Relaxed structures from a DFT study of F2 adsorbed on TiN(111), with a full layer of O in the places of the next N, and H on one O in three

They can include metastable forms and reference structures, such as a clean host or a free molecule. Learned potentials proposed many of the starting structures, and made any amorphous part.

A slab (F2H4N36O24Ti48), relaxed in r2SCAN+rVV10 with the first 48 atoms held:
114
Lattice="10.3475 0 0 -5.1737 8.9612 0 0 0 27" pbc="T T F"
O 1.725 0 5
O 6.898 0 5
O -0.862 1.494 5
O 4.311 1.494 5
O 1.725 2.987 5
O 6.898 2.987 5
O -0.862 4.481 5
O 4.311 4.481 5
O -3.449 5.974 5
O 1.725 5.974 5
O -0.862 7.468 5
O 4.311 7.468 5
Ti 3.449 0 5.95
Ti 8.623 0 5.95
Ti 0.862 1.494 5.95
Ti 6.036 1.494 5.95
Ti -1.725 2.987 5.95
Ti 3.449 2.987 5.95
Ti 0.862 4.481 5.95
Ti 6.036 4.481 5.95
Ti -1.725 5.974 5.95
Ti 3.449 5.974 5.95
Ti -4.311 7.468 5.95
Ti 0.862 7.468 5.95
N 0 0 7.17
N 5.174 0 7.17
N 2.587 1.494 7.17
N 7.761 1.494 7.17
N 0 2.987 7.17
N 5.174 2.987 7.17
N -2.587 4.481 7.17
N 2.587 4.481 7.17
N 0 5.974 7.17
N 5.174 5.974 7.17
N -2.587 7.468 7.17
N 2.587 7.468 7.17
Ti 1.725 0 8.389
Ti 6.898 0 8.389
Ti -0.862 1.494 8.389
Ti 4.311 1.494 8.389
Ti 1.725 2.987 8.389
Ti 6.898 2.987 8.389
Ti -0.862 4.481 8.389
Ti 4.311 4.481 8.389
Ti -3.449 5.974 8.389
Ti 1.725 5.974 8.389
Ti -0.862 7.468 8.389
Ti 4.311 7.468 8.389
N 8.628 0.004 9.618
N 0.861 1.498 9.611
N 6.013 1.499 9.603
N -1.719 2.985 9.614
N 3.443 2.985 9.62
N 0.863 4.472 9.611
N 6.029 4.478 9.62
N -1.716 5.961 9.597
N 3.456 5.997 9.602
N -4.305 7.474 9.619
N 0.87 7.473 9.62
N -1.731 8.96 9.617
Ti 5.154 0.011 10.845
Ti 7.709 1.498 10.794
Ti -2.581 4.471 10.829
Ti 2.608 4.526 10.792
Ti 0.005 5.964 10.826
Ti 5.172 6 10.843
Ti -2.554 7.421 10.817
Ti 0.033 0.04 10.883
Ti 2.537 1.487 10.878
Ti 0.024 2.952 10.893
Ti 5.148 2.981 10.862
Ti 2.612 7.49 10.865
N 9.442 1.502 12.023
N 1.738 3.027 12.026
N -3.418 8.911 12.022
N 4.311 1.505 12.071
N 6.89 2.981 12.069
N -0.857 4.471 12.053
N 4.315 4.473 12.072
N -3.436 5.984 12.066
N 1.736 5.978 12.066
N -0.877 7.463 12.068
N 4.302 7.476 12.072
N 1.731 8.955 12.073
Ti 3.432 0.067 13.207
Ti 8.696 0.095 13.215
Ti 3.334 2.975 13.21
Ti 8.605 2.953 13.212
Ti 0.909 4.479 13.216
Ti 5.991 7.517 13.202
Ti 6.094 1.416 13.28
Ti 6.097 4.555 13.263
Ti -1.672 5.901 13.274
Ti 3.497 5.889 13.28
Ti 0.773 7.461 13.257
O 5.18 5.978 14.242
O -0.01 8.957 14.241
O 7.766 1.499 14.258
O -2.573 4.461 14.251
O 2.58 4.482 14.258
O 0.008 5.95 14.251
O -0.01 0.022 14.379
O 2.575 1.515 14.38
O 0.003 2.983 14.44
O 5.169 2.985 14.366
O -2.58 7.453 14.356
O 2.59 7.469 14.366
Ti 1.049 1.174 15.34
H 5.153 2.995 15.329
H -0.23 3.384 15.293
H 2.58 7.481 15.329
H -2.668 7.597 15.315
F -3.391 8.861 16.404
F 0.49 2.145 16.751

A slab (F2H4N36O24Ti48), relaxed in r2SCAN+rVV10 with the first 48 atoms held:
114
Lattice="10.3475 0 0 -5.1737 8.9612 0 0 0 27" pbc="T T F"
O 1.725 0 5
O 6.898 0 5
O -0.862 1.494 5
O 4.311 1.494 5
O 1.725 2.987 5
O 6.898 2.987 5
O -0.862 4.481 5
O 4.311 4.481 5
O -3.449 5.974 5
O 1.725 5.974 5
O -0.862 7.468 5
O 4.311 7.468 5
Ti 3.449 0 5.95
Ti 8.623 0 5.95
Ti 0.862 1.494 5.95
Ti 6.036 1.494 5.95
Ti -1.725 2.987 5.95
Ti 3.449 2.987 5.95
Ti 0.862 4.481 5.95
Ti 6.036 4.481 5.95
Ti -1.725 5.974 5.95
Ti 3.449 5.974 5.95
Ti -4.311 7.468 5.95
Ti 0.862 7.468 5.95
N 0 0 7.17
N 5.174 0 7.17
N 2.587 1.494 7.17
N 7.761 1.494 7.17
N 0 2.987 7.17
N 5.174 2.987 7.17
N -2.587 4.481 7.17
N 2.587 4.481 7.17
N 0 5.974 7.17
N 5.174 5.974 7.17
N -2.587 7.468 7.17
N 2.587 7.468 7.17
Ti 1.725 0 8.389
Ti 6.898 0 8.389
Ti -0.862 1.494 8.389
Ti 4.311 1.494 8.389
Ti 1.725 2.987 8.389
Ti 6.898 2.987 8.389
Ti -0.862 4.481 8.389
Ti 4.311 4.481 8.389
Ti -3.449 5.974 8.389
Ti 1.725 5.974 8.389
Ti -0.862 7.468 8.389
Ti 4.311 7.468 8.389
N 0.862 1.501 9.621
N 6.039 1.484 9.62
N -1.709 3.001 9.602
N 3.466 2.971 9.604
N 0.864 4.489 9.615
N 6.034 4.473 9.62
N -1.725 5.983 9.618
N 3.445 5.98 9.612
N 0.868 7.47 9.611
N 6.017 7.471 9.6
N -1.724 8.956 9.619
N 3.443 8.958 9.611
Ti 10.331 0.004 10.838
Ti 7.79 1.535 10.801
Ti 2.615 4.439 10.792
Ti -2.571 4.488 10.838
Ti 5.161 5.975 10.836
Ti -2.643 7.473 10.816
Ti 2.604 1.489 10.85
Ti 5.187 2.95 10.855
Ti 0.012 3.024 10.855
Ti 0.01 6.028 10.872
Ti 2.55 7.471 10.894
Ti 0.009 8.913 10.878
N 6.927 0.034 12.025
N 1.758 5.937 12.01
N -0.921 7.471 12.026
N -0.864 1.505 12.076
N 4.319 1.498 12.072
N 1.717 2.984 12.067
N 6.89 2.985 12.072
N -0.859 4.475 12.06
N 4.309 4.472 12.068
N -3.448 5.991 12.061
N 4.298 7.469 12.055
N -3.444 8.95 12.074
Ti 3.514 0.028 13.219
Ti 6.084 1.398 13.201
Ti 0.914 4.564 13.179
Ti -1.673 5.95 13.191
Ti 3.428 5.98 13.25
Ti 8.599 -0.001 13.257
Ti 0.899 1.427 13.276
Ti 3.355 3.014 13.28
Ti 8.533 2.966 13.293
Ti 6.076 4.561 13.258
Ti 5.938 7.474 13.261
O 10.343 0.003 14.248
O 2.593 1.49 14.245
O -2.583 4.484 14.24
O 5.169 5.963 14.243
O 7.756 1.482 14.266
O 2.579 4.495 14.256
O 0 5.978 14.329
O 0.002 3.018 14.368
O 5.173 2.982 14.366
O -2.596 7.461 14.38
O 2.609 7.464 14.395
O 0.002 8.957 14.412
Ti 0.878 7.441 14.939
H 5.19 2.974 15.329
H 0.056 3.207 15.32
H -2.658 7.443 15.341
F 0.768 7.095 16.719
F 0.307 4.429 16.876
H 0.464 5.355 16.875

A slab (F2H4N36O24Ti48), relaxed in rev-vdW-DF2 with the first 48 atoms held:
114
Lattice="10.362 0 0 -5.181 8.9737 0 0 0 27.0378" pbc="T T F"
O 1.727 0 5.007
O 6.908 0 5.007
O -0.863 1.496 5.007
O 4.317 1.496 5.007
O 1.727 2.991 5.007
O 6.908 2.991 5.007
O -0.863 4.487 5.007
O 4.317 4.487 5.007
O -3.454 5.982 5.007
O 1.727 5.982 5.007
O -0.863 7.479 5.007
O 4.317 7.479 5.007
Ti 3.454 0 5.958
Ti 8.635 0 5.958
Ti 0.863 1.496 5.958
Ti 6.045 1.496 5.958
Ti -1.727 2.991 5.958
Ti 3.454 2.991 5.958
Ti 0.863 4.487 5.958
Ti 6.045 4.487 5.958
Ti -1.727 5.982 5.958
Ti 3.454 5.982 5.958
Ti -4.317 7.479 5.958
Ti 0.863 7.479 5.958
N 0 0 7.18
N 5.181 0 7.18
N 2.591 1.496 7.18
N 7.772 1.496 7.18
N 0 2.991 7.18
N 5.181 2.991 7.18
N -2.591 4.487 7.18
N 2.591 4.487 7.18
N 0 5.982 7.18
N 5.181 5.982 7.18
N -2.591 7.479 7.18
N 2.591 7.479 7.18
Ti 1.727 0 8.401
Ti 6.908 0 8.401
Ti -0.863 1.496 8.401
Ti 4.317 1.496 8.401
Ti 1.727 2.991 8.401
Ti 6.908 2.991 8.401
Ti -0.863 4.487 8.401
Ti 4.317 4.487 8.401
Ti -3.454 5.982 8.401
Ti 1.727 5.982 8.401
Ti -0.863 7.479 8.401
Ti 4.317 7.479 8.401
N 3.448 -0.001 9.63
N 8.64 0.003 9.631
N 0.862 1.5 9.624
N 6.023 1.502 9.616
N -1.721 2.99 9.627
N 3.448 2.989 9.633
N 0.864 4.479 9.625
N 6.038 4.484 9.632
N -1.718 5.97 9.61
N 3.461 6.005 9.615
N -4.312 7.484 9.632
N 0.871 7.483 9.633
Ti 7.723 1.499 10.811
Ti -2.586 4.48 10.845
Ti 2.611 4.53 10.809
Ti 0.005 5.975 10.842
Ti -2.559 7.434 10.831
Ti 0.032 0.038 10.894
Ti 5.165 0.011 10.859
Ti 2.544 1.489 10.889
Ti 0.022 2.959 10.904
Ti 5.158 2.986 10.876
Ti 5.179 6.005 10.857
Ti 2.613 7.499 10.879
N 9.462 1.504 12.042
N 1.738 3.026 12.044
N -3.426 8.929 12.039
N 4.316 1.507 12.085
N 6.9 2.986 12.083
N -0.857 4.478 12.067
N 4.321 4.477 12.087
N -3.441 5.993 12.079
N 1.738 5.987 12.081
N -0.879 7.475 12.082
N 4.309 7.487 12.086
N 1.735 8.967 12.088
Ti 3.438 0.062 13.222
Ti 8.705 0.096 13.233
Ti 3.34 2.982 13.229
Ti 8.617 2.957 13.23
Ti 0.909 4.487 13.234
Ti 6.004 7.524 13.217
Ti 6.099 1.419 13.295
Ti 6.104 4.561 13.281
Ti -1.676 5.908 13.291
Ti 3.502 5.9 13.294
Ti 0.775 7.471 13.275
O 7.777 1.501 14.283
O -2.577 4.469 14.278
O 2.584 4.487 14.283
O 0.008 5.96 14.277
O 5.187 5.988 14.268
O -0.011 8.97 14.268
O -0.006 0.023 14.402
O 2.576 1.515 14.403
O 5.177 2.989 14.392
O -2.584 7.464 14.378
O 2.594 7.48 14.392
O 0.001 2.991 14.461
H -0.234 3.396 15.324
H -2.675 7.613 15.348
Ti 1.057 1.164 15.383
H 5.164 2.998 15.366
H 2.584 7.489 15.366
F -3.384 8.854 16.456
F 0.487 2.152 16.791

A slab (F2H4N36O24Ti48), relaxed in vdW-DF2 with the first 48 atoms held:
114
Lattice="10.6041 0 0 -5.3021 9.1834 0 0 0 27.6696" pbc="T T F"
O 1.768 0 5.124
O 7.069 0 5.124
O -0.883 1.531 5.124
O 4.418 1.531 5.124
O 1.768 3.061 5.124
O 7.069 3.061 5.124
O -0.883 4.592 5.124
O 4.418 4.592 5.124
O -3.535 6.122 5.124
O 1.768 6.122 5.124
O -0.883 7.653 5.124
O 4.418 7.653 5.124
Ti 3.534 0 6.098
Ti 8.837 0 6.098
Ti 0.883 1.531 6.098
Ti 6.186 1.531 6.098
Ti -1.768 3.061 6.098
Ti 3.534 3.061 6.098
Ti 0.883 4.592 6.098
Ti 6.186 4.592 6.098
Ti -1.768 6.122 6.098
Ti 3.534 6.122 6.098
Ti -4.418 7.653 6.098
Ti 0.883 7.653 6.098
N 0 0 7.348
N 5.302 0 7.348
N 2.651 1.531 7.348
N 7.953 1.531 7.348
N 0 3.061 7.348
N 5.302 3.061 7.348
N -2.651 4.592 7.348
N 2.651 4.592 7.348
N 0 6.122 7.348
N 5.302 6.122 7.348
N -2.651 7.653 7.348
N 2.651 7.653 7.348
Ti 1.768 0 8.597
Ti 7.069 0 8.597
Ti -0.883 1.531 8.597
Ti 4.418 1.531 8.597
Ti 1.768 3.061 8.597
Ti 7.069 3.061 8.597
Ti -0.883 4.592 8.597
Ti 4.418 4.592 8.597
Ti -3.535 6.122 8.597
Ti 1.768 6.122 8.597
Ti -0.883 7.653 8.597
Ti 4.418 7.653 8.597
N 0.881 1.537 9.846
N 6.162 1.539 9.839
N -1.762 3.058 9.849
N 0.885 4.584 9.847
N -1.758 6.109 9.831
N 3.542 6.148 9.839
N 8.841 0.005 9.855
N 3.528 3.06 9.856
N 6.177 4.589 9.859
N -4.411 7.659 9.855
N 0.892 7.659 9.859
N -1.775 9.181 9.853
Ti 5.276 0.016 11.103
Ti 7.893 1.537 11.054
Ti 5.265 3.055 11.139
Ti 2.674 4.647 11.051
Ti 7.96 4.578 11.086
Ti 0.008 6.11 11.084
Ti 5.301 6.156 11.101
Ti -2.613 7.596 11.086
Ti 2.682 7.685 11.142
Ti 0.043 0.051 11.155
Ti 2.588 1.522 11.151
Ti 0.028 3.019 11.177
N 9.668 1.538 12.312
N 1.788 3.11 12.314
N -0.878 4.583 12.346
N -3.497 9.121 12.308
N 4.414 1.541 12.368
N 7.06 3.054 12.364
N 4.419 4.585 12.37
N -3.522 6.128 12.36
N 1.78 6.126 12.361
N -0.895 7.646 12.362
N 4.412 7.664 12.369
N 1.774 9.18 12.371
Ti 3.513 0.078 13.529
Ti 8.935 0.106 13.544
Ti 3.399 3.033 13.54
Ti 8.825 3.024 13.539
Ti 0.929 4.584 13.542
Ti 6.135 7.713 13.525
Ti 6.263 1.435 13.626
Ti 6.255 4.674 13.589
Ti -1.705 6.032 13.609
Ti 3.588 6.011 13.626
Ti 0.784 7.643 13.583
O 7.96 1.539 14.597
O -2.638 4.576 14.584
O 2.642 4.593 14.596
O 0.007 6.102 14.583
O 5.307 6.128 14.573
O -0.01 9.182 14.572
O 0.007 0.038 14.732
O 2.619 1.546 14.732
O 5.298 3.055 14.703
O -2.638 7.63 14.69
O 2.658 7.653 14.703
O -0.007 3.075 14.788
Ti 1.092 1.176 15.75
H 5.281 3.07 15.674
H -0.23 3.462 15.657
H -2.702 7.733 15.66
H 2.646 7.669 15.674
F -3.463 9.062 16.833
F 0.506 2.203 17.156

A slab (F2H4N36O24Ti48), relaxed in RPBE with the first 48 atoms held:
114
Lattice="10.4686 0 0 -5.2343 9.066 0 0 0 27.3159" pbc="T T F"
O 1.745 0 5.059
O 6.979 0 5.059
O -0.872 1.512 5.059
O 4.361 1.512 5.059
O 1.745 3.022 5.059
O 6.979 3.022 5.059
O -0.872 4.533 5.059
O 4.361 4.533 5.059
O -3.489 6.044 5.059
O 1.745 6.044 5.059
O -0.872 7.555 5.059
O 4.361 7.555 5.059
Ti 3.489 0 6.02
Ti 8.724 0 6.02
Ti 0.872 1.512 6.02
Ti 6.107 1.512 6.02
Ti -1.745 3.022 6.02
Ti 3.489 3.022 6.02
Ti 0.872 4.533 6.02
Ti 6.107 4.533 6.02
Ti -1.745 6.044 6.02
Ti 3.489 6.044 6.02
Ti -4.361 7.555 6.02
Ti 0.872 7.555 6.02
N 0 0 7.254
N 5.234 0 7.254
N 2.617 1.512 7.254
N 7.852 1.512 7.254
N 0 3.022 7.254
N 5.234 3.022 7.254
N -2.617 4.533 7.254
N 2.617 4.533 7.254
N 0 6.044 7.254
N 5.234 6.044 7.254
N -2.617 7.555 7.254
N 2.617 7.555 7.254
Ti 1.745 0 8.487
Ti 6.979 0 8.487
Ti -0.872 1.512 8.487
Ti 4.361 1.512 8.487
Ti 1.745 3.022 8.487
Ti 6.979 3.022 8.487
Ti -0.872 4.533 8.487
Ti 4.361 4.533 8.487
Ti -3.489 6.044 8.487
Ti 1.745 6.044 8.487
Ti -0.872 7.555 8.487
Ti 4.361 7.555 8.487
N 8.728 0.004 9.731
N 0.871 1.516 9.724
N 6.084 1.518 9.715
N -1.74 3.02 9.725
N 3.483 3.021 9.732
N 0.874 4.526 9.723
N 6.098 4.53 9.732
N -1.736 6.031 9.708
N 3.496 6.068 9.714
N -4.356 7.56 9.731
N 0.881 7.561 9.732
N -1.751 9.065 9.729
Ti 7.8 1.516 10.92
Ti 2.638 4.579 10.918
Ti 0.006 6.037 10.948
Ti -2.583 7.507 10.946
Ti 0.036 0.041 11.009
Ti 5.216 0.013 10.968
Ti 2.566 1.503 11.005
Ti 0.023 2.99 11.023
Ti 5.205 3.015 10.996
Ti 7.855 4.524 10.951
Ti 5.231 6.07 10.966
Ti 2.645 7.581 10.999
N 4.357 1.522 12.215
N 9.557 1.52 12.167
N 6.971 3.017 12.209
N 1.757 3.059 12.169
N -0.866 4.523 12.19
N 4.363 4.522 12.215
N 1.756 6.048 12.206
N -3.478 6.054 12.205
N -0.887 7.553 12.207
N 4.357 7.567 12.216
N -3.459 9.018 12.163
N 1.756 9.061 12.216
Ti 6.06 7.605 13.349
Ti 3.474 0.07 13.355
Ti 8.806 0.108 13.369
Ti 6.173 1.422 13.435
Ti 3.36 3.009 13.365
Ti 8.704 2.988 13.363
Ti 0.92 4.536 13.366
Ti 6.174 4.615 13.415
Ti 3.543 5.947 13.435
Ti -1.683 5.955 13.42
Ti 0.774 7.548 13.409
O 7.857 1.519 14.427
O -2.606 4.521 14.42
O 2.609 4.535 14.427
O 0.005 6.027 14.419
O 5.239 6.043 14.411
O -0.005 9.062 14.41
O 5.235 3.018 14.541
O -2.605 7.532 14.522
O 2.62 7.552 14.541
O 0.004 0.024 14.573
O 2.598 1.522 14.574
O -0.011 3.044 14.612
H 5.225 3.028 15.511
H -0.243 3.444 15.471
H -2.672 7.639 15.491
H 2.607 7.559 15.511
Ti 1.089 1.139 15.58
F -3.412 8.934 16.679
F 0.502 2.157 16.975
